Relaxed crystal structures

Ba5Y8Mn4O21 (I4/m), relaxed in r2SCAN+U:
{"group": "I4/m", "cell": {"a": 13.876, "c": 5.751}, "sites": [["Ba", "2a", 0, 0, 0], ["Ba", "8h", 0.139, 0.4657, 0], ["Y", "8h", 0.1696, 0.7519, 0], ["Y", "8h", 0.3582, 0.5889, 0], ["Mn", "8h", 0.0402, 0.2492, 0], ["O", "2b", 0, 0, 0.5], ["O", "8h", 0.0381, 0.6269, 0], ["O", "16i", 0.0485, 0.8222, 0.2511], ["O", "16i", 0.1489, 0.2574, 0.2507]]}

Ca2MnSnO6 (P21/c), relaxed in r2SCAN+U:
{"group": "P2_1/n", "cell": {"a": 5.385, "b": 5.498, "c": 7.668, "beta": 90.28}, "sites": [["Ca", "4e", 0.9884, 0.0488, 0.2504], ["Sn", "2c", 0, 0.5, 0], ["Mn", "2b", 0.5, 0, 0], ["O", "4e", 0.0882, 0.474, 0.2595], ["O", "4e", 0.694, 0.2854, 0.0471], ["O", "4e", 0.7134, 0.3026, 0.4547]]}

CaMnGeO5 (C2/c), relaxed in r2SCAN+U:
{"group": "C2/c", "cell": {"a": 6.554, "b": 8.738, "c": 6.978, "beta": 113.91}, "sites": [["Ca", "4e", 0, 0.1719, 0.25], ["Mn", "4b", 0.5, 0, 0.5], ["Ge", "4e", 0, 0.187, 0.75], ["O", "4e", 0.5, 0.0671, 0.75], ["O", "8f", 0.1935, 0.0605, 0.9269], ["O", "8f", 0.3939, 0.2026, 0.398]]}
